Relaxed structures from a DFT study of these cases:
- an O vacancy near the interface of amorphous Al2O3 on amorphous InGaZn4O7
- an O vacancy with 2 N in place of 2 O beside it near the interface of amorphous Al2O3 on amorphous InGaZn4O7

They can include metastable forms and reference structures, such as a clean host or a free molecule. Learned potentials proposed many of the starting structures, and made any amorphous part.

A periodic cell (Al52Ga11In11N2O152Zn44, charge +1, net moment 1 μB), relaxed in r2SCAN:
272
Lattice="11 0 0 0 11 0 0 0 25.5228" pbc="T T T"
Al 3.617 1.342 0.045
Zn 3.548 4.376 0.068
Zn 0.555 1.326 0.237
O 5.511 3.906 0.18
O 8.545 7.728 0.167
Al 10.682 4.559 0.363
Zn 2.214 6.987 0.431
Zn 5.076 8.625 0.421
Ga 6.628 0.483 0.531
Zn 10.493 7.882 0.48
O 6.986 9.711 0.6
In 7.545 5.791 0.702
O 3.192 8.845 0.798
Zn 8.608 2.297 1.431
O 2.985 5.588 1.444
O 6.003 7.186 1.44
O 3.935 1.881 1.695
O 10.414 1.549 1.834
O 6.858 1.367 2.123
O 7.741 3.965 2.083
O 10.855 4.454 2.149
O 0.883 7.589 2.085
In 7.747 8.432 2.144
In 5.683 3.186 2.296
Zn 4.457 6.5 2.397
O 8.687 6.575 2.548
Zn 1.354 5.673 2.605
Zn 2.366 8.898 2.661
Zn 10.733 10.888 2.802
O 9.555 9.346 2.959
O 1.686 10.689 3.024
Ga 3.061 0.96 3.067
Zn 0.342 2.763 3.182
O 4.885 4.87 3.346
Zn 10.52 7.686 3.538
In 8.954 4.807 3.64
O 3.814 7.908 3.62
O 6.975 9.577 3.675
Zn 6.352 0.589 3.833
O 2.169 2.434 3.828
O 4.433 10.964 3.782
O 5.433 2.476 4.434
Zn 5.244 9.002 4.436
O 1.959 5.474 4.463
Ga 8.687 10.021 4.613
O 10.208 3.363 4.722
In 3.436 3.859 4.702
O 10.323 0.167 4.79
Zn 5.762 5.791 4.832
O 0.983 8.406 4.819
O 9.966 6.342 5.031
Zn 2.639 7.292 5.084
Zn 1.09 10.365 5.215
O 7.704 0.46 5.334
O 7.582 5.027 5.277
Zn 4.4 0.668 5.636
O 6.401 7.42 5.562
Zn 9.468 1.624 5.849
In 0.38 4.85 5.771
Ga 8.178 6.889 5.903
O 8.96 8.682 5.855
O 2.542 0.341 6.13
O 4.692 4.695 6.109
In 6.485 3.287 6.168
O 5.052 9.819 6.214
In 10.828 8.012 6.58
O 1.894 3.653 6.689
O 3.344 7.746 6.819
Zn 1.581 1.736 6.925
Zn 6.689 10.809 6.884
O 5.494 1.494 7.083
O 8.236 2.478 7.125
Zn 5.42 8.165 7.209
Zn 2.998 9.674 7.297
O 0.634 6.232 7.442
O 0.902 9.571 7.388
O 10.784 1.556 7.542
O 8.752 6.874 7.736
Zn 4.727 5.149 7.983
O 6.291 4.053 8.243
Zn 2.413 6.868 8.22
O 6.815 9.628 8.408
Zn 4.255 1.237 8.543
Zn 9.739 2.907 8.451
Ga 2.012 3.905 8.546
O 5.652 6.793 8.538
Zn 0.135 10.901 8.53
Zn 6.993 2.297 8.705
Zn 7.349 5.661 8.759
Zn 10.327 5.773 8.919
O 3.9 10.36 8.914
O 2.654 2.222 8.959
In 8.388 8.488 9.13
O 8.867 4.511 9.248
O 3.173 5.188 9.154
O 0.471 4.071 9.508
O 9.583 10.155 9.61
O 5.717 1.409 9.933
O 2.416 7.777 9.867
Zn 5.738 10.255 10.006
O 8.621 2.064 10.058
O 1.202 0.061 10.188
O 10.452 7.15 10.293
Zn 5.605 7.326 10.387
O 7.591 7.078 10.459
Ga 8.585 0.358 10.708
In 2.886 9.686 10.655
Ga 8.462 3.756 10.92
In 2.148 1.787 10.97
Ga 1.114 7.304 11.031
Zn 3.506 5.221 11.155
O 4.808 8.907 11.197
Zn 10.854 10.017 11.217
O 7.229 10.353 11.296
Ga 5.462 2.479 11.374
O 6.695 3.868 11.397
Zn 0.422 4.473 11.458
O 3.805 3.304 11.678
Zn 9.028 6.929 11.799
O 3.387 0.385 11.888
O 9.567 4.915 11.86
O 4.984 6.194 11.954
O 1.183 8.885 11.977
O 1.741 5.847 12.082
O 9.751 0.31 12.157
O 0.723 2.688 12.224
Zn 6.448 5.27 12.757
O 9.354 8.544 12.832
Zn 4.788 7.957 12.909
Ga 10.231 1.813 13.044
Zn 7.784 9.635 12.99
O 5.659 1.56 13.065
O 8.597 2.703 13.14
Al 4.072 0.682 13.455
Zn 0.079 8.728 13.617
O 7.926 6.093 13.749
O 3.062 7.773 13.748
Zn 4.258 3.547 13.775
Zn 9.217 4.662 13.779
Al 2.096 6.293 13.963
Ga 7.11 2.176 14.115
O 6.374 8.432 14.067
Zn 1.52 2.885 14.208
O 3.237 1.927 14.314
O 6.231 3.907 14.33
O 0.46 6.929 14.393
O 4.23 10.157 14.39
O 10.804 4.09 14.545
N 2.879 4.7 14.518
O 0.106 1.413 14.551
O 7.197 10.815 14.566
O 1.252 9.827 14.761
Al 2.845 9.07 14.907
Al 7.414 7.277 14.974
Al 5.801 9.85 15.218
Al 0.297 0.059 15.581
N 2.783 5.817 15.731
O 7.815 1.922 15.879
Al 10.668 6.99 15.915
O 8.955 7.722 15.939
O 9.637 10.398 15.911
Al 8.083 0.211 16.035
Al 6.164 4.571 16.003
O 6.309 6.352 16.05
Al 10.891 3.929 16.247
O 1.513 3.156 16.413
O 4.74 3.444 16.395
Al 3.021 4.098 16.381
O 3.089 8.508 16.543
O 5.405 0.219 16.59
O 6.418 8.902 16.633
O 10.298 5.548 16.82
O 7.631 4.262 16.93
O 0.228 8.301 17.007
Al 9.609 9.044 17.041
O 0.776 0.483 17.152
Al 4.925 1.819 17.211
O 9.921 3.032 17.346
Al 3.327 6.373 17.462
Al 8.076 2.606 17.559
Al 1.565 1.887 17.671
Al 8.758 5.364 17.727
Al 6.287 7.409 17.708
Al 1.846 8.699 17.775
O 7.759 10.93 17.772
O 3.305 1.509 17.935
Al 6.09 10.224 17.995
O 3.046 4.645 18.07
O 6.285 2.411 18.241
O 4.915 6.444 18.325
O 7.714 6.591 18.439
O 2.26 7.187 18.568
O 9.475 9.443 18.736
O 2.215 10.026 18.855
O 5.812 8.754 18.987
O 8.842 1.884 19.083
O 1.113 2.852 19.068
Al 10.228 3.074 19.217
Al 8.963 0.137 19.302
O 5.141 0.166 19.341
Al 3.363 0.309 19.283
O 9.145 4.576 19.271
Al 2.501 4.121 19.671
Al 5.79 3.089 19.775
Al 5.122 5.916 20.033
O 6.424 4.716 20.058
O 1.06 5.281 20.078
Al 9.973 8.511 20.12
O 3.993 3.048 20.154
Al 8.074 5.645 20.239
O 0.692 8.397 20.175
O 10.684 0.255 20.3
Al 1.938 6.954 20.326
O 9.174 7.053 20.46
Al 1.185 10.128 20.458
O 3.521 5.547 20.619
Al 4.99 8.62 20.563
O 7.765 10.773 20.585
O 2.474 0.385 20.813
Al 6.132 0.324 20.94
O 3.265 8.305 20.95
O 10.489 3.024 21.029
O 5.833 7.131 21.127
O 5.989 2.066 21.19
Al 0.505 4.392 21.471
Al 10.744 1.413 21.726
O 9.539 9.193 21.695
O 5.285 9.941 21.658
Al 4.342 2.59 21.892
O 2.145 3.782 21.993
O 8.35 5.559 22.07
O 1.799 6.628 22.14
Al 9 7.302 22.227
Al 8.401 10.456 22.276
O 0.951 10.059 22.387
Al 3.262 5.323 22.514
Al 2.362 0.301 22.611
O 9.223 1.105 22.556
Al 2.942 8.052 22.748
O 3.999 1.106 22.769
O 4.711 4.08 22.811
O 1.094 1.612 22.937
O 6.819 0.298 22.981
O 10.747 4.829 23.005
O 7.591 7.979 22.981
O 4.198 6.818 23.115
Al 5.954 7.215 23.087
O 10.421 7.481 23.288
O 7.53 3.373 23.406
Al 8.928 4.578 23.387
Al 10.61 9.297 23.416
Al 5.057 10.515 23.413
O 3.254 9.816 23.484
Al 7.877 1.652 23.565
Al 0.808 6.349 23.692
Al 1.656 3.25 23.775
O 8.95 9.93 23.939
Al 6.025 4.226 24.022
O 2.266 5.064 24.076
O 5.727 8.844 24.118
O 6.532 5.887 24.199
O 1.938 7.838 24.241
Al 7.679 8.871 24.585
O 3.062 2.728 24.718
Al 2.113 9.553 25.026
O 5.039 0.389 25.093
O 0.415 3.151 25.111
O 0.294 9.51 25.113
O 9.059 4.7 25.161
O 7.99 1.461 25.284
O 0.332 6.131 25.445
O 2.169 0.322 25.455

A periodic cell (Al52Ga11In11N2O152Zn44, charge +4), relaxed in HSE06:
272
Lattice="11 0 0 0 11 0 0 0 25.5228" pbc="T T T"
Al 3.625 1.357 0.019
Zn 3.558 4.383 0.052
Zn 0.559 1.345 0.191
O 5.521 3.918 0.169
O 8.558 7.753 0.16
Al 10.696 4.578 0.346
Zn 2.224 7.011 0.403
Zn 10.508 7.907 0.434
Zn 5.096 8.653 0.365
Ga 6.635 0.492 0.497
O 6.981 9.719 0.559
In 7.572 5.826 0.681
O 3.21 8.863 0.761
Zn 8.613 2.304 1.385
O 2.993 5.613 1.412
O 6.019 7.206 1.4
O 3.935 1.892 1.677
O 10.428 1.569 1.81
O 6.86 1.367 2.091
O 7.774 3.979 2.061
O 10.869 4.471 2.134
O 0.891 7.606 2.082
In 7.741 8.45 2.102
In 5.732 3.2 2.241
Zn 4.468 6.53 2.345
Zn 1.367 5.694 2.563
O 8.673 6.595 2.556
Zn 2.387 8.911 2.596
Zn 10.688 10.896 2.736
O 9.539 9.352 2.929
Ga 3.067 0.976 3.034
O 1.68 10.701 3
Zn 0.334 2.782 3.157
O 4.899 4.886 3.271
Zn 10.489 7.684 3.494
In 8.95 4.816 3.621
O 3.813 7.92 3.594
O 6.967 9.587 3.627
O 4.397 0.011 3.835
Zn 6.311 0.633 3.826
O 2.171 2.424 3.849
O 5.497 2.539 4.352
O 1.977 5.455 4.432
Zn 5.284 8.967 4.411
In 3.485 3.865 4.564
Ga 8.658 10.007 4.573
O 10.215 3.386 4.707
O 10.299 0.162 4.751
Zn 5.783 5.734 4.786
O 0.957 8.402 4.824
O 9.969 6.327 5.011
Zn 2.631 7.305 5.036
Zn 1.095 10.354 5.009
O 7.683 0.433 5.317
O 7.591 5.006 5.267
O 6.372 7.374 5.528
Zn 4.272 0.485 5.718
In 0.396 4.858 5.709
Zn 9.389 1.569 5.841
O 8.938 8.649 5.799
Ga 8.149 6.87 5.864
O 4.648 4.662 6.045
In 6.43 3.244 6.142
O 2.394 0.218 6.187
O 5.091 9.749 6.198
In 10.787 7.993 6.53
Zn 1.427 1.719 6.738
O 1.772 3.604 6.713
O 3.266 7.727 6.81
Zn 6.658 10.79 6.869
O 5.381 1.464 7.043
O 8.146 2.421 7.122
Zn 5.302 8.083 7.146
O 0.559 6.191 7.395
Zn 2.788 9.593 7.423
O 10.709 1.489 7.54
O 0.804 9.351 7.636
O 8.683 6.868 7.709
Zn 4.663 5.126 7.915
O 6.222 4.032 8.193
Zn 2.315 6.83 8.188
Zn 9.641 2.828 8.443
Zn 4.179 1.206 8.544
Ga 1.931 3.827 8.549
O 5.591 6.767 8.519
O 6.837 9.717 8.461
Zn 0.074 10.856 8.536
Zn 6.893 2.285 8.702
Zn 7.286 5.639 8.689
Zn 10.247 5.735 8.856
O 3.824 10.331 8.932
O 2.632 2.22 9.068
O 3.102 5.143 9.085
In 8.324 8.463 9.094
O 8.791 4.477 9.208
O 0.393 4.055 9.49
O 9.518 10.103 9.632
O 5.635 1.409 9.947
O 2.411 7.733 9.856
Zn 5.697 10.251 10.013
O 8.558 2.035 10.075
O 1.169 -0.001 10.209
O 10.364 7.095 10.252
O 7.543 7.076 10.442
Zn 5.567 7.303 10.37
Ga 8.506 0.311 10.684
In 2.851 9.65 10.684
Ga 8.392 3.754 10.874
Ga 1.027 7.289 10.899
In 2.089 1.712 11.001
Zn 3.538 5.189 11.022
O 4.764 8.88 11.182
Zn 10.809 9.974 11.191
Ga 5.419 2.441 11.415
O 6.654 3.825 11.424
Zn 0.34 4.391 11.421
O 7.144 10.383 11.354
O 3.773 3.314 11.717
Zn 8.971 6.901 11.783
O 9.506 4.861 11.861
O 3.279 0.344 12.001
O 1.677 5.826 11.993
O 4.933 6.157 11.979
O 1.109 8.787 11.969
O 9.672 0.232 12.145
O 0.636 2.608 12.22
Zn 6.43 5.233 12.78
Zn 4.83 7.966 12.891
O 9.297 8.466 12.897
Ga 10.12 1.73 13.017
Zn 7.783 9.646 13.004
O 5.582 1.541 13.111
O 8.55 2.68 13.249
Al 4.01 0.694 13.538
Al 1.994 6.496 13.629
Zn 0.018 8.765 13.624
Zn 4.095 3.592 13.719
O 3.085 7.836 13.739
Zn 9.251 4.579 13.794
O 7.91 6.01 13.814
O 6.352 8.412 14.092
Ga 7.025 2.157 14.169
Zn 1.377 2.655 14.239
O 6.08 3.892 14.337
O 3.176 2.007 14.356
O 10.977 1.33 14.545
O 10.958 4.133 14.536
O 0.538 6.97 14.471
O 4.187 10.182 14.508
N 3.046 5.192 14.565
O 7.18 10.821 14.582
O 1.236 9.813 14.781
Al 7.384 7.237 14.995
Al 2.822 9.058 14.961
Al 5.809 9.836 15.241
Al 0.243 0.009 15.605
N 3.278 5.326 15.777
O 7.783 1.922 15.929
Al 10.635 7.054 15.929
O 9.598 10.369 15.917
Al 6.224 4.517 16.016
O 8.924 7.703 15.963
Al 8.058 0.215 16.058
O 6.263 6.306 16.07
Al 0 4.004 16.252
O 1.631 3.2 16.398
O 2.986 8.265 16.537
O 5.465 0.164 16.623
O 4.976 3.259 16.557
O 6.424 8.848 16.639
Al 3.305 3.675 16.821
O 10.369 5.591 16.821
O 7.752 4.287 16.853
O 0.181 8.343 17.028
O 0.786 0.487 17.129
Al 9.529 9.05 17.082
O 10.047 3.063 17.319
Al 5.141 1.671 17.48
Al 3.312 6.431 17.502
Al 8.187 2.657 17.561
Al 1.492 1.905 17.669
Al 8.806 5.405 17.713
Al 6.287 7.38 17.719
Al 1.785 8.677 17.838
O 7.79 10.861 17.78
O 3.316 1.667 17.885
Al 6.139 10.165 18
O 3.022 4.71 18.158
O 4.901 6.456 18.343
O 6.484 2.45 18.382
O 7.737 6.604 18.431
O 2.22 7.173 18.609
O 9.489 9.444 18.768
O 2.27 10.064 18.796
O 8.977 1.858 19.007
O 5.77 8.767 19.001
O 1.149 2.869 19.079
O 5.157 0.321 19.206
Al 10.287 3.095 19.22
O 9.148 4.562 19.235
Al 9.013 0.136 19.311
Al 3.355 0.383 19.254
Al 2.518 4.153 19.798
Al 5.879 3.16 19.853
O 6.455 4.795 20.092
O 1.052 5.301 20.1
Al 5.13 5.962 20.069
O 0.723 8.446 20.128
Al 10.003 8.52 20.134
O 4.059 3.091 20.152
Al 8.12 5.653 20.24
O 10.713 0.268 20.297
Al 1.936 6.966 20.36
O 9.223 7.05 20.457
Al 1.206 10.16 20.457
O 3.533 5.582 20.65
Al 4.965 8.651 20.58
O 7.782 10.809 20.567
O 2.488 0.418 20.783
Al 6.172 0.389 20.938
O 10.501 3.043 21.025
O 3.251 8.326 20.957
O 5.82 7.188 21.148
O 6.018 2.112 21.239
Al 0.496 4.415 21.486
O 5.24 10.042 21.576
Al 10.757 1.429 21.72
O 9.551 9.205 21.688
Al 4.354 2.623 21.907
O 2.167 3.801 21.937
O 8.382 5.569 22.062
O 1.8 6.648 22.147
Al 9.016 7.311 22.227
Al 8.419 10.475 22.263
O 0.962 10.092 22.367
O 9.232 1.123 22.537
Al 3.276 5.353 22.53
Al 2.372 0.33 22.594
O 3.996 1.136 22.757
O 4.719 4.11 22.818
Al 2.948 8.073 22.753
O 6.829 0.308 22.942
O 1.107 1.642 22.919
O 10.756 4.838 23.017
O 7.608 7.982 22.977
O 4.201 6.84 23.131
Al 5.962 7.237 23.086
O 10.434 7.502 23.283
O 7.544 3.393 23.405
Al 8.934 4.596 23.393
Al 10.624 9.319 23.4
Al 5.055 10.551 23.377
Al 7.881 1.669 23.537
O 3.258 9.843 23.461
Al 0.812 6.364 23.687
Al 1.661 3.269 23.764
O 8.964 9.951 23.92
Al 6.043 4.247 24.02
O 2.264 5.068 24.052
O 5.731 8.881 24.056
O 6.549 5.905 24.195
O 1.936 7.867 24.227
Al 7.697 8.889 24.559
O 3.062 2.744 24.703
Al 2.122 9.581 25.001
O 5.047 0.413 25.063
O 0.422 3.17 25.096
O 0.305 9.542 25.093
O 9.07 4.726 25.162
O 7.993 1.465 25.252
O 2.178 0.34 25.447
O 0.347 6.15 25.438

A periodic cell (Al52Ga11In11N2O152Zn44, charge +4, net moment 2 μB), relaxed in HSE06:
272
Lattice="11 0 0 0 11 0 0 0 25.5228" pbc="T T T"
Al 3.625 1.357 0.024
Zn 3.559 4.38 0.05
Zn 0.56 1.345 0.19
O 5.521 3.915 0.171
O 8.561 7.755 0.163
Al 10.701 4.576 0.345
Zn 2.23 7.01 0.404
Zn 10.513 7.908 0.428
Zn 5.1 8.654 0.373
Ga 6.638 0.495 0.498
O 6.986 9.723 0.564
In 7.577 5.828 0.683
O 3.214 8.864 0.765
Zn 8.614 2.309 1.385
O 2.996 5.611 1.411
O 6.024 7.206 1.407
O 3.932 1.897 1.681
O 10.43 1.571 1.81
O 6.861 1.371 2.092
O 7.775 3.983 2.062
O 10.874 4.469 2.132
O 0.894 7.606 2.081
In 7.745 8.452 2.105
In 5.732 3.203 2.242
Zn 4.47 6.529 2.346
Zn 1.37 5.694 2.56
O 8.68 6.598 2.559
Zn 2.389 8.91 2.596
Zn 10.689 10.898 2.734
O 9.542 9.354 2.931
Ga 3.067 0.976 3.037
O 1.681 10.701 3.001
Zn 0.337 2.782 3.156
O 4.899 4.886 3.272
Zn 10.489 7.682 3.49
In 8.952 4.816 3.622
O 3.815 7.92 3.595
O 6.97 9.591 3.627
O 4.399 0.011 3.835
Zn 6.313 0.636 3.826
O 2.17 2.419 3.86
O 5.496 2.541 4.354
O 1.979 5.455 4.43
Zn 5.286 8.97 4.407
In 3.487 3.864 4.567
Ga 8.661 10.009 4.573
O 10.302 0.165 4.75
O 10.218 3.388 4.708
Zn 5.785 5.734 4.784
O 0.957 8.399 4.822
O 9.969 6.329 5.012
Zn 2.631 7.304 5.034
Zn 1.096 10.349 5.004
O 7.686 0.436 5.317
O 7.593 5.007 5.267
O 6.374 7.376 5.521
Zn 4.273 0.482 5.719
In 0.399 4.86 5.707
Zn 9.387 1.57 5.84
O 8.937 8.653 5.801
Ga 8.151 6.871 5.861
O 4.649 4.665 6.046
In 6.43 3.247 6.143
O 2.394 0.214 6.184
O 5.098 9.748 6.198
In 10.787 7.993 6.529
Zn 1.417 1.721 6.698
O 1.778 3.601 6.704
O 3.262 7.729 6.808
Zn 6.661 10.792 6.87
O 5.381 1.465 7.042
O 8.149 2.427 7.12
Zn 5.294 8.077 7.133
O 0.56 6.191 7.393
Zn 2.784 9.594 7.426
O 10.713 1.489 7.53
O 0.802 9.348 7.64
O 8.687 6.871 7.705
Zn 4.662 5.125 7.917
O 6.22 4.032 8.197
Zn 2.314 6.83 8.189
Zn 9.651 2.833 8.44
Zn 4.179 1.204 8.541
Ga 1.932 3.819 8.541
O 5.591 6.771 8.511
O 6.848 9.74 8.471
Zn 0.08 10.861 8.531
Zn 6.896 2.283 8.698
Zn 7.283 5.644 8.688
Zn 10.242 5.738 8.849
O 3.826 10.33 8.931
O 2.648 2.229 9.084
O 3.096 5.141 9.081
In 8.329 8.47 9.082
O 8.786 4.482 9.202
O 0.381 4.039 9.466
O 9.524 10.105 9.632
O 5.636 1.407 9.946
O 2.419 7.733 9.858
Zn 5.701 10.256 10.02
O 8.562 2.035 10.066
O 1.177 0.001 10.205
O 10.372 7.087 10.253
O 7.547 7.088 10.432
Zn 5.57 7.32 10.359
Ga 8.51 0.313 10.682
In 2.855 9.652 10.684
Ga 8.39 3.752 10.864
Ga 1.033 7.288 10.9
In 2.09 1.712 11.005
Zn 3.546 5.187 11.017
O 4.765 8.889 11.192
Zn 10.816 9.978 11.189
Ga 5.421 2.437 11.411
O 6.658 3.818 11.429
Zn 0.328 4.385 11.394
O 7.142 10.403 11.366
O 3.787 3.323 11.731
Zn 8.97 6.905 11.776
O 9.502 4.858 11.851
O 4.95 6.165 11.944
O 3.273 0.345 12.01
O 1.673 5.805 11.976
O 1.108 8.788 11.968
O 9.679 0.231 12.14
O 0.635 2.614 12.212
Zn 6.434 5.246 12.764
Zn 4.815 7.946 12.894
O 9.292 8.462 12.906
Ga 10.128 1.726 13.018
Zn 7.779 9.647 13.005
O 5.569 1.556 13.128
O 8.552 2.667 13.24
Al 3.995 0.695 13.55
Al 1.983 6.429 13.623
Zn 0.021 8.741 13.623
Zn 4.192 3.566 13.718
O 3.061 7.792 13.733
Zn 9.232 4.574 13.779
O 7.911 6.021 13.792
O 6.344 8.416 14.092
Ga 7.037 2.151 14.172
Zn 1.375 2.682 14.225
O 3.176 2.038 14.348
O 6.114 3.901 14.349
O 0.007 1.312 14.529
O 10.918 4.104 14.535
N 3.118 5.194 14.536
O 0.536 6.933 14.467
O 4.168 10.169 14.512
O 7.172 10.825 14.585
O 1.231 9.781 14.802
Al 7.4 7.246 14.979
Al 2.815 9.017 14.957
Al 5.8 9.839 15.242
Al 0.245 0 15.605
N 3.32 5.399 15.763
O 7.78 1.919 15.926
Al 10.633 7.031 15.926
O 8.935 7.706 15.949
O 9.595 10.365 15.922
Al 6.198 4.552 16.026
Al 8.054 0.21 16.063
O 6.302 6.335 16.078
Al 10.955 3.976 16.249
O 1.588 3.188 16.405
O 4.886 3.318 16.525
O 2.988 8.211 16.533
O 5.439 0.184 16.622
O 6.427 8.879 16.647
Al 3.212 3.751 16.8
O 10.345 5.571 16.812
O 7.713 4.281 16.881
O 0.187 8.313 17.034
O 0.765 0.482 17.136
Al 9.545 9.037 17.078
O 10.007 3.045 17.326
Al 5.081 1.714 17.421
Al 3.368 6.438 17.525
Al 8.152 2.643 17.567
Al 1.486 1.89 17.686
Al 8.791 5.394 17.719
Al 6.312 7.402 17.727
Al 1.788 8.652 17.846
O 7.776 10.896 17.789
O 3.298 1.641 17.899
Al 6.126 10.193 18.01
O 3.029 4.728 18.181
O 6.423 2.455 18.344
O 4.942 6.453 18.359
O 7.755 6.615 18.439
O 2.257 7.168 18.624
O 9.476 9.446 18.76
O 2.273 10.051 18.783
O 8.932 1.874 19.038
O 5.782 8.773 19.003
O 1.132 2.876 19.078
O 5.154 0.294 19.241
Al 10.266 3.093 19.226
O 9.155 4.571 19.245
Al 8.996 0.142 19.311
Al 3.361 0.362 19.254
Al 5.867 3.151 19.841
Al 2.52 4.156 19.815
O 6.464 4.781 20.094
O 1.056 5.31 20.107
Al 5.145 5.954 20.084
O 0.721 8.445 20.111
Al 9.997 8.523 20.128
O 4.054 3.09 20.161
Al 8.125 5.655 20.248
O 10.707 0.272 20.288
Al 1.943 6.968 20.368
Al 1.2 10.159 20.449
O 9.229 7.052 20.466
Al 4.975 8.647 20.583
O 7.777 10.8 20.573
O 3.544 5.582 20.661
O 2.483 0.409 20.776
Al 6.163 0.378 20.938
O 10.496 3.045 21.03
O 3.258 8.327 20.962
O 6.024 2.106 21.229
O 5.832 7.184 21.155
Al 0.49 4.418 21.486
O 5.251 10.025 21.596
Al 10.756 1.428 21.718
O 9.555 9.207 21.688
Al 4.368 2.618 21.908
O 2.161 3.805 21.936
O 8.38 5.574 22.069
O 1.805 6.654 22.153
Al 9.02 7.315 22.232
Al 8.416 10.474 22.265
O 0.963 10.09 22.359
O 9.234 1.12 22.538
Al 3.28 5.354 22.535
Al 2.375 0.325 22.586
O 4 1.131 22.749
O 4.722 4.106 22.822
Al 2.954 8.075 22.758
O 1.112 1.638 22.914
O 6.83 0.31 22.951
O 10.756 4.844 23.018
O 7.612 7.986 22.982
O 4.207 6.841 23.136
Al 5.967 7.238 23.093
O 10.437 7.506 23.288
O 7.546 3.393 23.407
Al 8.935 4.598 23.395
Al 10.627 9.323 23.398
Al 5.06 10.549 23.384
Al 7.885 1.669 23.539
O 3.258 9.845 23.466
Al 0.815 6.366 23.688
Al 1.664 3.266 23.759
O 8.967 9.952 23.922
Al 6.046 4.247 24.023
O 2.267 5.066 24.053
O 5.735 8.88 24.067
O 6.553 5.905 24.201
O 1.94 7.868 24.232
Al 7.7 8.893 24.564
O 3.064 2.74 24.7
Al 2.126 9.583 25.005
O 5.048 0.415 25.068
O 0.424 3.169 25.09
O 0.308 9.547 25.092
O 9.073 4.725 25.164
O 7.997 1.468 25.254
O 0.35 6.15 25.44
O 2.179 0.339 25.46
